Relaxed point defects in Si7Ge (P21)

Each is one defect in a periodic cell, named by the atoms that it adds and removes. Nearby atoms may have rearranged, and its site needn't be the most stable one. Unless it was free, the lattice is the bulk crystal's, which may come from another functional.

One Si vacancy (Ge12Si83, charge +1, atomic moments summing to 0.4 μB), loosely relaxed in r2SCAN+rVV10:
95
Lattice="8.7137 -5.3714 -0.0011 8.7137 5.3714 -0.0011 -1.7443 0 21.0422" pbc="T T T"
Si 7.391 -0.994 0.449
Si 3.041 0.351 0.452
Si 11.769 0.388 0.451
Si 7.405 4.424 0.54
Si 9.123 -2.318 1.328
Si 4.795 1.685 1.296
Si 13.523 1.711 1.303
Si 9.165 3.033 1.317
Si 10.864 -0.981 2.16
Si 2.138 -0.944 2.194
Si 6.497 0.322 2.187
Si 15.261 0.452 2.295
Si 3.916 -2.281 2.966
Si 12.619 -2.303 2.965
Si 8.236 1.643 3.047
Si 8.272 -3.494 3.202
Si 14.317 -0.992 3.921
Si 1.267 0.412 3.918
Si 10.088 0.426 3.859
Si 5.58 -0.949 3.986
Si 2.978 1.834 4.71
Si 11.83 1.754 4.718
Si 7.327 2.998 4.715
Si 7.415 -2.06 5.041
Si 9.06 4.307 5.506
Si 4.647 0.432 5.668
Si 13.474 0.36 5.654
Si 10.695 -2.159 6.356
Si 10.809 3.045 6.357
Ge 6.649 1.486 6.464
Ge 6.571 -3.716 6.589
Si 8.398 -0.336 6.812
Si 8.356 -5.16 7.301
Si 3.287 -0.535 7.342
Si 12.077 -0.521 7.331
Ge 10.344 1.134 7.775
Ge 1.705 1.282 7.873
Ge 6.161 2.565 8.649
Ge 6.03 -2.789 8.77
Si 7.671 -1.032 9.034
Si 12.823 -1.689 9.215
Si 7.635 4.408 9.175
Si 3.998 -1.674 9.258
Si 11.04 -3.007 9.921
Si 10.939 2.292 9.873
Si 6.606 0.778 10.192
Si 15.255 0.809 10.319
Si 9.161 -1.86 10.683
Si 9.147 3.508 10.726
Si 4.719 -0.357 11.056
Si 13.395 -0.37 11.078
Si 2.97 1.037 11.731
Si 11.624 1.015 11.712
Si 8.098 -3.658 11.831
Si 8.057 1.699 11.82
Ge 0.945 -0.083 12.288
Ge 9.607 -0.093 12.28
Ge 5.251 -1.476 13.125
Ge 5.236 3.895 13.143
Si 7.331 -2.518 13.723
Si 3.64 2.103 13.7
Si 12.35 2.113 13.662
Si 7.32 2.855 13.717
Ge 9.112 -1.079 14.486
Ge 9.117 4.294 14.486
Si 4.832 0.316 14.69
Si 13.528 0.333 14.678
Si 10.941 -2.368 15.377
Si 10.954 3.009 15.368
Si 6.596 -3.79 15.521
Si 6.598 1.588 15.526
Si -0.366 0.298 16.333
Si 8.352 0.299 16.325
Si 3.881 -0.985 16.382
Si 12.586 -0.985 16.364
Si 1.357 1.668 17.147
Si 10.084 1.662 17.125
Si 5.673 -2.354 17.164
Si 5.662 3.029 17.156
Si 7.422 -1.023 18.042
Si 7.417 4.341 18.044
Si 11.772 0.347 18.095
Si 3.064 0.366 18.106
Si 4.818 -3.697 18.91
Si 9.164 -2.358 18.893
Si 4.821 1.72 18.925
Si 9.174 3.012 18.857
Si 6.557 -5.042 19.788
Si 2.16 -1.008 19.782
Si 10.879 -1.004 19.797
Si 6.545 0.351 19.765
Si 8.276 -3.683 20.641
Si 3.931 -2.334 20.605
Si 8.286 1.697 20.614
Si 3.94 3.069 20.659

One Si vacancy (Ge12Si83, charge -1, atomic moments summing to 0.5 μB), loosely relaxed in r2SCAN+rVV10:
95
Lattice="8.7137 -5.3714 -0.0011 8.7137 5.3714 -0.0011 -1.7443 0 21.0422" pbc="T T T"
Si 7.337 -0.991 0.469
Si 2.991 0.358 0.464
Si 11.681 0.353 0.506
Si 7.332 4.413 0.488
Si 9.072 -2.329 1.335
Si 4.727 1.705 1.313
Si 13.442 1.69 1.324
Si 9.078 3.058 1.28
Si 2.067 -0.956 2.175
Si 10.753 -0.956 2.249
Si 6.434 0.342 2.2
Si 15.163 0.369 2.259
Si 3.781 -2.328 2.997
Si 12.524 -2.298 3.003
Si 8.196 1.697 2.984
Si 8.181 -3.626 3.105
Si 5.446 -0.98 3.918
Si 1.221 0.378 3.93
Si 14.23 -1.008 3.972
Si 9.858 0.382 4.02
Si 7.283 2.989 4.702
Si 7.221 -2.243 4.806
Si 11.688 1.722 4.753
Si 2.904 1.838 4.759
Si 9.04 4.261 5.534
Si 4.612 0.403 5.666
Si 13.355 0.353 5.712
Si 8.644 -0.684 5.847
Si 10.584 -2.16 6.439
Ge 6.759 1.315 6.375
Si 10.729 2.965 6.492
Ge 6.504 -3.737 6.557
Si 8.33 -5.15 7.281
Si 3.261 -0.557 7.365
Si 11.976 -0.531 7.415
Ge 1.683 1.279 7.916
Ge 10.231 1.085 8.074
Ge 6.271 2.506 8.6
Ge 6.238 -2.659 8.732
Si 7.977 -0.856 9.002
Si 12.902 -1.728 9.198
Si 7.706 4.389 9.162
Si 4.165 -1.6 9.263
Si 11.14 2.365 9.925
Si 11.102 -3.012 9.954
Si 6.744 0.794 10.222
Si 6.633 -4.528 10.274
Si 9.253 -1.827 10.735
Si 9.277 3.547 10.719
Si 13.492 -0.364 11.047
Si 4.835 -0.288 11.069
Si 11.739 1.034 11.735
Si 8.16 -3.638 11.834
Si 3.046 1.052 11.753
Si 8.175 1.754 11.826
Ge 1.006 -0.056 12.301
Ge 9.707 -0.05 12.31
Ge 5.304 -1.441 13.137
Ge 5.292 3.926 13.146
Si 7.378 -2.496 13.727
Si 3.688 2.142 13.71
Si 12.417 2.134 13.685
Si 7.37 2.875 13.72
Ge 9.151 -1.049 14.499
Ge 9.15 4.321 14.491
Si 4.859 0.346 14.701
Si 13.574 0.347 14.702
Si 10.969 -2.348 15.386
Si 10.976 3.018 15.364
Si 6.631 -3.761 15.532
Si 6.628 1.612 15.531
Si -0.348 0.311 16.345
Si 8.361 0.312 16.343
Si 3.89 -0.965 16.375
Si 12.602 -0.963 16.384
Si 10.088 1.686 17.13
Si 5.665 -2.335 17.167
Si 1.369 1.686 17.15
Si 5.668 3.038 17.17
Si 7.409 -1.009 18.051
Si 3.052 0.36 18.109
Si 11.754 0.359 18.114
Si 7.412 4.364 18.054
Si 4.793 -3.666 18.915
Si 9.142 -2.353 18.89
Si 4.798 1.714 18.924
Si 9.154 3.016 18.871
Si 6.51 -5.019 19.785
Si 2.134 -0.996 19.794
Si 10.828 -0.988 19.814
Si 6.515 0.347 19.783
Si 8.24 -3.67 20.638
Si 3.879 -2.342 20.638
Si 8.254 1.702 20.616
Si 3.877 3.054 20.644

One Si vacancy (Ge12Si83, charge -3, atomic moments summing to 0.4 μB), loosely relaxed in r2SCAN+rVV10:
95
Lattice="8.7137 -5.3714 -0.0011 8.7137 5.3714 -0.0011 -1.7443 0 21.0422" pbc="T T T"
Si 7.359 -0.987 0.482
Si 3.011 0.354 0.48
Si 11.699 0.35 0.516
Si 7.362 4.403 0.51
Si 4.759 1.7 1.324
Si 13.463 1.698 1.321
Si 9.103 3.033 1.324
Si 9.099 -2.321 1.354
Si 2.099 -0.967 2.198
Si 6.468 0.34 2.23
Si 10.775 -0.938 2.277
Si 15.187 0.385 2.26
Si 3.83 -2.331 3.021
Si 12.557 -2.294 3.001
Si 8.204 -3.618 3.13
Si 8.233 1.673 3.053
Si 1.252 0.39 3.939
Si 5.51 -0.992 3.961
Si 14.263 -0.995 3.967
Si 9.863 0.31 4.114
Si 11.705 1.704 4.748
Si 7.285 3.001 4.738
Si 2.98 1.806 4.754
Si 7.296 -2.242 4.861
Si 9.063 4.275 5.539
Si 13.37 0.338 5.72
Si 4.687 0.435 5.675
Si 8.718 -0.776 6.067
Si 10.664 -2.216 6.406
Ge 6.815 1.347 6.453
Si 10.785 2.993 6.474
Ge 6.506 -3.75 6.575
Si 8.346 -5.15 7.301
Si 3.315 -0.542 7.346
Si 11.95 -0.503 7.417
Ge 1.724 1.263 7.904
Ge 10.142 1.141 7.993
Ge 6.164 2.564 8.587
Ge 6.188 -2.688 8.764
Si 7.917 -0.908 8.79
Si 12.838 -1.676 9.235
Si 7.654 4.388 9.168
Si 4.133 -1.602 9.269
Si 11.103 2.373 9.871
Si 11.051 -2.988 9.952
Si 6.734 0.775 10.116
Si 6.58 -4.546 10.291
Si 9.147 -1.819 10.633
Si 9.242 3.539 10.697
Si 4.832 -0.266 11.042
Si 13.432 -0.337 11.074
Si 3.023 1.059 11.735
Si 11.685 1.069 11.719
Si 8.125 -3.631 11.813
Si 8.126 1.737 11.768
Ge 9.659 -0.066 12.243
Ge 0.976 -0.054 12.273
Ge 5.275 -1.438 13.114
Ge 13.97 -1.448 13.141
Si 7.353 -2.498 13.712
Si 3.665 2.13 13.709
Si 12.381 2.134 13.679
Si 7.346 2.861 13.681
Ge 9.133 -1.042 14.463
Ge 9.127 4.316 14.468
Si 4.848 0.34 14.698
Si 13.556 0.352 14.696
Si 10.951 -2.341 15.377
Si 10.962 3.026 15.369
Si 6.617 -3.758 15.525
Si 6.622 1.614 15.514
Si -0.359 0.308 16.333
Si 8.358 0.312 16.33
Si 3.886 -0.965 16.38
Si 12.593 -0.96 16.38
Si 1.361 1.688 17.143
Si 10.083 1.685 17.134
Si 5.667 -2.338 17.171
Si 5.667 3.04 17.161
Si 7.416 -1.006 18.051
Si 3.052 0.369 18.108
Si 11.759 0.358 18.118
Si 7.415 4.365 18.054
Si 4.804 -3.668 18.923
Si 9.149 -2.355 18.897
Si 4.806 1.718 18.922
Si 9.158 3.017 18.88
Si 6.526 -5.025 19.797
Si 2.144 -0.991 19.797
Si 10.843 -0.99 19.821
Si 6.525 0.349 19.785
Si 3.895 -2.334 20.641
Si 8.265 1.7 20.63
Si 8.257 -3.669 20.655
Si 3.901 3.054 20.652

One interstitial Ge atom (Ge13Si84, charge -2), loosely relaxed in r2SCAN+rVV10:
97
Lattice="8.7137 -5.3714 -0.0011 8.7137 5.3714 -0.0011 -1.7443 0 21.0422" pbc="T T T"
Si 7.383 -1.02 0.425
Si 3.023 0.345 0.434
Si 11.73 0.334 0.438
Si 7.369 4.36 0.422
Si 9.119 -2.371 1.276
Si 4.785 1.662 1.271
Si 13.502 1.651 1.264
Si 9.121 3.031 1.265
Si 2.152 -1.016 2.132
Si 10.856 -1.039 2.128
Si 6.522 0.328 2.145
Si 15.215 0.308 2.17
Si 3.916 -2.338 2.937
Si 8.261 -3.742 3.004
Si 12.612 -2.36 2.971
Si 8.248 1.681 2.993
Si 9.982 0.336 3.809
Si 5.664 -1.043 3.855
Si 14.315 -1.036 3.909
Si 1.315 0.326 3.862
Si 11.764 1.655 4.597
Si 7.362 -2.404 4.711
Si 3.1 1.643 4.696
Si 7.357 3.013 4.722
Si 9.115 -1.094 5.475
Si 9.12 4.301 5.52
Si 4.818 0.269 5.61
Si 13.406 0.331 5.623
Si 10.83 2.924 6.287
Si 10.916 -2.35 6.392
Ge 6.514 -3.789 6.525
Ge 6.598 1.619 6.545
Si 3.517 -0.858 7.202
Si 8.376 -5.148 7.299
Si 12.054 -0.518 7.348
Si 8.374 0.162 7.304
Ge 10.436 1.213 7.909
Ge 3.105 1.304 8.003
Ge 9.324 -3.108 8.114
Ge 6.11 2.673 8.735
Ge 6.119 -2.791 8.769
Si 7.639 -0.954 9.219
Si 7.672 4.453 9.193
Si 4.09 -1.709 9.279
Si 12.809 -1.552 9.296
Si 10.985 2.376 9.945
Si 10.991 -2.846 9.996
Si 6.598 -4.514 10.346
Si 6.541 0.885 10.293
Si 9.162 3.57 10.76
Si 9.13 -1.713 10.865
Si 4.666 -0.276 11.044
Si 13.401 -0.234 11.125
Si 2.927 1.107 11.735
Si 11.606 1.089 11.78
Si 8.093 -3.581 11.893
Si 8.018 1.816 11.871
Ge 0.925 -0.017 12.319
Ge 9.563 0.048 12.408
Ge 5.198 -1.408 13.121
Ge 13.895 -1.404 13.159
Si 3.592 2.174 13.702
Si 12.309 2.192 13.702
Si 7.265 2.944 13.75
Si 7.274 -2.452 13.754
Ge 9.074 4.358 14.506
Ge 9.052 -1.023 14.554
Si 4.777 0.378 14.683
Si 13.466 0.387 14.702
Si 10.889 -2.325 15.39
Si 10.893 3.056 15.384
Si 6.541 -3.746 15.532
Si 6.554 1.629 15.524
Si -0.421 0.341 16.34
Si 12.538 -0.952 16.375
Si 3.83 -0.946 16.366
Si 8.286 0.341 16.365
Si 10.03 -3.68 17.142
Si 10.034 1.693 17.134
Si 5.607 -2.316 17.155
Si 5.611 3.049 17.155
Si 7.369 -1.019 18.038
Si 7.378 4.352 18.028
Si 3.012 0.372 18.093
Si 11.721 0.371 18.094
Si 4.779 -3.676 18.891
Si 9.121 -2.345 18.871
Si 4.777 1.696 18.894
Si 9.127 3.025 18.869
Si 15.221 0.345 19.745
Si 2.138 -1.013 19.769
Si 10.845 -1.012 19.769
Si 6.508 0.342 19.751
Si 8.258 -3.706 20.592
Si 3.9 -2.343 20.607
Si 8.256 1.667 20.593
Si 3.894 3.033 20.603

One interstitial Ge atom (Ge13Si84, charge -1, atomic moments summing to 0.3 μB), loosely relaxed in r2SCAN+rVV10:
97
Lattice="8.7137 -5.3714 -0.0011 8.7137 5.3714 -0.0011 -1.7443 0 21.0422" pbc="T T T"
Si 7.38 -1.017 0.427
Si 3.019 0.341 0.433
Si 11.732 0.331 0.442
Si 7.367 4.363 0.426
Si 9.112 -2.373 1.276
Si 4.778 1.665 1.27
Si 13.502 1.655 1.265
Si 9.115 3.029 1.267
Si 2.143 -1.014 2.132
Si 10.846 -1.036 2.131
Si 6.509 0.325 2.147
Si 15.212 0.308 2.176
Si 3.905 -2.34 2.938
Si 8.256 -3.738 3.009
Si 12.604 -2.361 2.973
Si 8.231 1.68 2.991
Si 9.968 0.335 3.812
Si 5.647 -1.045 3.858
Si 14.303 -1.034 3.911
Si 1.308 0.323 3.866
Si 11.751 1.656 4.598
Si 7.345 -2.404 4.714
Si 3.095 1.643 4.696
Si 7.345 3.014 4.722
Si 9.094 -1.085 5.476
Si 9.109 4.3 5.523
Si 4.812 0.272 5.616
Si 13.392 0.333 5.62
Si 10.824 2.93 6.29
Si 10.904 -2.327 6.369
Ge 6.497 -3.788 6.524
Ge 6.593 1.624 6.548
Si 3.504 -0.85 7.211
Si 8.359 -5.148 7.296
Si 12.047 -0.515 7.35
Si 8.368 0.172 7.306
Ge 10.433 1.219 7.911
Ge 3.079 1.332 7.961
Ge 9.312 -3.103 8.096
Ge 6.108 2.672 8.737
Ge 6.105 -2.785 8.766
Si 7.631 -0.954 9.216
Si 7.668 4.452 9.195
Si 4.082 -1.698 9.286
Si 12.811 -1.551 9.294
Si 10.987 2.379 9.947
Si 10.999 -2.847 9.998
Si 6.596 -4.512 10.343
Si 6.542 0.885 10.297
Si 9.161 3.57 10.76
Si 9.124 -1.725 10.855
Si 4.669 -0.274 11.054
Si 13.405 -0.236 11.123
Si 2.925 1.105 11.741
Si 11.613 1.089 11.78
Si 8.089 -3.588 11.894
Si 8.029 1.808 11.871
Ge 0.922 -0.02 12.323
Ge 9.575 0.039 12.401
Ge 5.207 -1.411 13.124
Ge 13.908 -1.406 13.157
Si 3.606 2.17 13.702
Si 12.321 2.185 13.705
Si 7.284 -2.45 13.755
Si 7.278 2.941 13.751
Ge 9.066 -1.025 14.549
Ge 9.085 4.352 14.507
Si 4.789 0.375 14.686
Si 13.485 0.384 14.703
Si 10.903 -2.328 15.387
Si 10.906 3.051 15.386
Si 6.557 -3.745 15.533
Si 6.565 1.627 15.526
Si -0.406 0.338 16.34
Si 12.551 -0.954 16.374
Si 3.844 -0.95 16.367
Si 8.301 0.34 16.362
Si 1.331 1.689 17.138
Si 10.046 1.692 17.135
Si 5.622 -2.319 17.157
Si 5.622 3.045 17.155
Si 7.382 -1.016 18.039
Si 7.386 4.352 18.027
Si 3.022 0.368 18.093
Si 11.73 0.367 18.094
Si 4.785 -3.675 18.889
Si 9.13 -2.351 18.868
Si 4.786 1.696 18.895
Si 9.134 3.02 18.869
Si 15.224 0.34 19.744
Si 2.14 -1.012 19.769
Si 10.847 -1.011 19.769
Si 6.515 0.339 19.754
Si 8.258 -3.706 20.591
Si 3.901 -2.346 20.604
Si 8.262 1.669 20.598
Si 3.895 3.03 20.603

One interstitial Si atom (Ge12Si85, charge -2), loosely relaxed in r2SCAN+rVV10:
97
Lattice="8.7137 -5.3714 -0.0011 8.7137 5.3714 -0.0011 -1.7443 0 21.0422" pbc="T T T"
Si 7.383 -1.012 0.429
Si 3.021 0.347 0.437
Si 11.729 0.334 0.437
Si 7.364 4.365 0.423
Si 9.114 -2.371 1.279
Si 4.778 1.669 1.278
Si 13.498 1.654 1.266
Si 9.115 3.035 1.263
Si 2.146 -1.015 2.132
Si 10.852 -1.037 2.127
Si 6.52 0.337 2.149
Si 15.209 0.31 2.174
Si 3.91 -2.334 2.938
Si 8.255 -3.74 3.009
Si 12.601 -2.358 2.984
Si 8.247 1.692 2.998
Si 9.981 0.342 3.805
Si 5.656 -1.038 3.853
Si 14.309 -1.034 3.914
Si 1.311 0.327 3.864
Si 11.766 1.654 4.6
Si 7.349 -2.401 4.713
Si 3.083 1.65 4.715
Si 7.358 3.025 4.732
Si 9.101 -1.083 5.462
Si 9.122 4.317 5.536
Si 4.809 0.273 5.608
Si 13.406 0.326 5.634
Si 10.826 2.921 6.285
Si 10.866 -2.35 6.414
Ge 6.524 -3.791 6.536
Ge 6.592 1.619 6.543
Si 3.533 -0.882 7.197
Si 8.418 -5.107 7.327
Si 12.04 -0.526 7.35
Si 8.371 0.165 7.296
Ge 10.431 1.214 7.91
Ge 3.089 1.271 7.995
Si 9.393 -3.137 8.123
Ge 6.114 2.672 8.733
Ge 6.135 -2.801 8.774
Si 7.663 -0.978 9.201
Si 7.679 4.455 9.193
Si 4.103 -1.72 9.28
Si 12.8 -1.571 9.289
Si 10.989 2.375 9.945
Si 10.966 -2.852 9.976
Si 6.558 0.873 10.279
Si 6.597 -4.525 10.352
Si 9.166 3.569 10.761
Si 9.13 -1.711 10.871
Si 4.674 -0.275 11.035
Si 13.394 -0.246 11.118
Si 2.926 1.105 11.717
Si 11.608 1.086 11.778
Si 8.091 -3.584 11.895
Si 8.021 1.814 11.868
Ge 0.928 -0.017 12.319
Ge 9.564 0.05 12.412
Ge 5.202 -1.407 13.114
Ge 13.894 -1.405 13.157
Si 3.589 2.172 13.69
Si 12.313 2.191 13.698
Si 7.265 2.945 13.746
Si 7.277 -2.449 13.755
Ge 9.077 4.356 14.503
Ge 9.055 -1.021 14.556
Si 4.777 0.379 14.675
Si 13.47 0.388 14.699
Si 10.893 -2.327 15.385
Si 10.896 3.054 15.382
Si 6.544 -3.745 15.531
Si 6.553 1.631 15.522
Si -0.418 0.341 16.337
Si 12.539 -0.952 16.372
Si 3.832 -0.945 16.361
Si 8.287 0.344 16.364
Si 10.033 -3.679 17.139
Si 10.037 1.694 17.134
Si 5.61 -2.313 17.153
Si 5.613 3.051 17.155
Si 7.371 -1.015 18.038
Si 7.38 4.353 18.027
Si 3.013 0.371 18.091
Si 11.724 0.371 18.093
Si 4.779 -3.669 18.891
Si 9.12 -2.347 18.87
Si 4.775 1.699 18.894
Si 9.129 3.026 18.869
Si 15.218 0.347 19.744
Si 2.138 -1.011 19.77
Si 10.843 -1.011 19.766
Si 6.507 0.345 19.751
Si 8.255 -3.705 20.594
Si 3.9 -2.339 20.611
Si 8.255 1.669 20.594
Si 3.89 3.036 20.605

One interstitial Si atom (Ge12Si85, charge +1, atomic moments summing to 0.4 μB), loosely relaxed in r2SCAN+rVV10:
97
Lattice="8.7137 -5.3714 -0.0011 8.7137 5.3714 -0.0011 -1.7443 0 21.0422" pbc="T T T"
Si 7.399 -1.003 0.401
Si 3.043 0.356 0.414
Si 11.756 0.352 0.414
Si 7.396 4.375 0.413
Si 4.804 1.685 1.241
Si 13.518 1.684 1.234
Si 9.131 -2.344 1.257
Si 9.14 3.04 1.251
Si 2.151 -0.981 2.118
Si 10.854 -0.988 2.113
Si 6.524 0.342 2.123
Si 15.222 0.336 2.143
Si 3.916 -2.312 2.908
Si 12.616 -2.319 2.916
Si 8.246 -3.7 2.982
Si 8.262 1.673 2.965
Si 5.626 -1.005 3.844
Si 10.017 0.365 3.843
Si 14.295 -0.991 3.876
Si 1.284 0.351 3.851
Si 3.041 1.742 4.638
Si 11.812 1.718 4.612
Si 7.342 -2.352 4.686
Si 7.325 3.026 4.651
Si 9.084 -1.052 5.478
Si 4.75 0.383 5.546
Si 9.072 4.299 5.499
Si 13.455 0.364 5.628
Si 10.862 -2.293 6.324
Si 10.844 3.013 6.284
Ge 6.555 -3.712 6.516
Si 6.647 1.699 6.492
Si 8.338 -5.138 7.272
Si 3.15 -0.504 7.318
Si 12.084 -0.539 7.318
Si 8.393 0.238 7.272
Ge 10.49 1.237 7.87
Ge 1.66 1.331 7.891
Ge 5.47 -0.009 7.96
Ge 6.096 -2.739 8.737
Ge 6.152 2.69 8.713
Si 7.71 -0.944 9.192
Si 7.681 4.495 9.194
Si 3.984 -1.664 9.304
Si 12.814 -1.612 9.256
Si 11.057 -2.975 9.933
Si 10.97 2.323 9.95
Si 6.566 -4.506 10.339
Si 6.603 0.879 10.316
Si 9.172 3.563 10.746
Si 9.215 -1.819 10.768
Si 4.714 -0.302 11.089
Si 13.424 -0.313 11.099
Si 2.961 1.074 11.747
Si 11.669 1.049 11.77
Si 8.11 -3.614 11.864
Si 8.111 1.765 11.883
Ge 0.947 -0.041 12.319
Ge 9.651 -0.044 12.342
Ge 5.261 -1.442 13.14
Ge 13.972 -1.441 13.145
Si 7.342 -2.473 13.741
Si 3.66 2.148 13.694
Si 12.372 2.152 13.692
Si 7.34 2.909 13.753
Ge 9.127 -1.05 14.515
Ge 9.134 4.332 14.502
Si 4.838 0.36 14.683
Si 13.546 0.359 14.686
Si 10.957 -2.344 15.37
Si 10.957 3.033 15.367
Si 6.611 -3.764 15.52
Si 6.611 1.61 15.525
Si -0.352 0.328 16.328
Si 8.359 0.327 16.33
Si 3.889 -0.966 16.356
Si 12.599 -0.966 16.357
Si 5.673 -2.327 17.138
Si 1.38 1.683 17.121
Si 10.093 1.684 17.116
Si 5.669 3.043 17.145
Si 7.431 -1.018 18.016
Si 7.429 4.354 18.015
Si 3.066 0.363 18.076
Si 11.778 0.365 18.073
Si 9.174 -2.351 18.848
Si 9.174 3.021 18.844
Si 4.827 -3.675 18.867
Si 4.823 1.697 18.877
Si 6.55 -5.025 19.733
Si 10.881 -1.002 19.749
Si 6.554 0.347 19.73
Si 2.168 -1.005 19.752
Si 8.289 -3.687 20.577
Si 3.931 -2.337 20.57
Si 8.292 1.686 20.576
Si 3.929 3.041 20.578

One interstitial Si atom (Ge12Si85, charge -1, atomic moments summing to 0.3 μB), loosely relaxed in r2SCAN+rVV10:
97
Lattice="8.7137 -5.3714 -0.0011 8.7137 5.3714 -0.0011 -1.7443 0 21.0422" pbc="T T T"
Si 7.38 -1.011 0.43
Si 3.017 0.344 0.436
Si 11.731 0.331 0.44
Si 7.363 4.369 0.426
Si 9.109 -2.372 1.278
Si 4.773 1.67 1.279
Si 13.499 1.658 1.266
Si 9.111 3.034 1.264
Si 2.138 -1.012 2.133
Si 10.844 -1.034 2.129
Si 6.51 0.334 2.15
Si 15.208 0.31 2.178
Si 3.901 -2.337 2.938
Si 8.252 -3.737 3.012
Si 12.596 -2.359 2.986
Si 8.234 1.692 2.994
Si 9.97 0.342 3.805
Si 5.643 -1.04 3.854
Si 14.302 -1.034 3.915
Si 1.306 0.324 3.869
Si 11.757 1.653 4.599
Si 7.338 -2.4 4.715
Si 3.079 1.649 4.717
Si 7.349 3.026 4.732
Si 9.084 -1.072 5.462
Si 9.114 4.316 5.541
Si 4.808 0.276 5.613
Si 13.397 0.328 5.63
Si 10.823 2.925 6.286
Si 10.855 -2.329 6.393
Ge 6.512 -3.79 6.533
Ge 6.591 1.623 6.546
Si 3.524 -0.877 7.202
Si 8.404 -5.106 7.325
Si 12.038 -0.527 7.349
Si 8.369 0.173 7.299
Ge 10.432 1.217 7.911
Ge 3.074 1.295 7.957
Si 9.394 -3.138 8.109
Ge 6.115 2.671 8.735
Ge 6.116 -2.794 8.768
Si 7.656 -0.982 9.196
Si 7.676 4.456 9.196
Si 4.092 -1.707 9.287
Si 12.802 -1.573 9.286
Si 10.99 2.376 9.946
Si 10.967 -2.848 9.981
Si 6.592 -4.521 10.347
Si 6.56 0.869 10.28
Si 9.165 3.568 10.762
Si 9.12 -1.72 10.868
Si 4.675 -0.271 11.045
Si 13.397 -0.249 11.115
Si 2.923 1.106 11.723
Si 11.612 1.084 11.777
Si 8.085 -3.591 11.897
Si 8.028 1.806 11.867
Ge 0.925 -0.02 12.321
Ge 9.573 0.044 12.409
Ge 5.206 -1.409 13.12
Ge 13.906 -1.406 13.154
Si 3.601 2.172 13.691
Si 12.321 2.184 13.7
Si 7.275 2.942 13.746
Si 7.284 -2.448 13.756
Ge 9.085 4.351 14.505
Ge 9.064 -1.024 14.552
Si 4.785 0.378 14.681
Si 13.485 0.385 14.701
Si 10.903 -2.329 15.384
Si 10.905 3.05 15.383
Si 6.556 -3.744 15.533
Si 6.562 1.629 15.523
Si -0.407 0.338 16.338
Si 12.551 -0.954 16.371
Si 3.842 -0.948 16.363
Si 8.298 0.343 16.362
Si 1.33 1.689 17.137
Si 10.045 1.693 17.135
Si 5.621 -2.316 17.156
Si 5.62 3.047 17.156
Si 7.381 -1.013 18.039
Si 7.386 4.353 18.027
Si 3.021 0.368 18.092
Si 11.73 0.368 18.093
Si 4.782 -3.669 18.888
Si 9.128 -2.351 18.867
Si 4.783 1.698 18.896
Si 9.133 3.022 18.87
Si 15.22 0.344 19.742
Si 2.139 -1.009 19.771
Si 10.845 -1.01 19.767
Si 6.513 0.342 19.754
Si 8.255 -3.705 20.592
Si 3.9 -2.342 20.606
Si 8.261 1.671 20.599
Si 3.891 3.032 20.607
